Relaxed structures from a DFT study of gaseous MoMe3; name: trimethylmolybdenum

They can include metastable forms and fragments. An ion may have rearranged or come apart. Learned potentials proposed many of the starting structures.

The neutral form of MoMe3 (3 C, 9 H and 1 Mo atoms, quartet), relaxed in ωB97X-D3(BJ):
13
pbc="F F F"
Mo -0.189 0.134 -0.469
C -1.844 -0.677 0.532
H -1.604 -1.027 1.552
H -2.248 -1.534 -0.042
H -2.648 0.082 0.607
C 0.507 1.941 0.335
H -0.334 2.656 0.442
H 1.245 2.399 -0.353
H 0.985 1.82 1.323
C 1.321 -1.254 -0.906
H 1.818 -1.652 -0.003
H 0.897 -2.107 -1.472
H 2.093 -0.781 -1.545

The cation of MoMe3 (3 C, 9 H and 1 Mo atoms, charge +1, triplet), relaxed in ωB97X-D3(BJ):
13
pbc="F F F"
Mo -0.308 0.167 -0.625
C -1.782 -0.624 0.438
H -0.971 -0.732 1.231
H -2.15 -1.631 0.184
H -2.57 0.033 0.84
C 0.446 1.821 0.306
H -0.304 2.621 0.126
H 1.399 2.117 -0.171
H 0.606 1.705 1.39
C 1.208 -1.18 -0.868
H 1.486 -1.729 0.047
H 0.837 -1.898 -1.631
H 2.103 -0.669 -1.269

The anion of MoMe3 (3 C, 9 H and 1 Mo atoms, charge -1, quintet), relaxed in ωB97X-D3(BJ):
13
pbc="F F F"
Mo 0.098 0.317 0.043
C -1.626 -0.997 0.408
H -1.365 -1.82 1.107
H -1.978 -1.484 -0.525
H -2.496 -0.464 0.846
C 0.492 2.532 0.437
H -0.161 3.245 -0.108
H 1.526 2.72 0.067
H 0.488 2.841 1.502
C 1.118 -1.465 -0.82
H 1.148 -2.316 -0.107
H 0.588 -1.838 -1.722
H 2.169 -1.269 -1.128
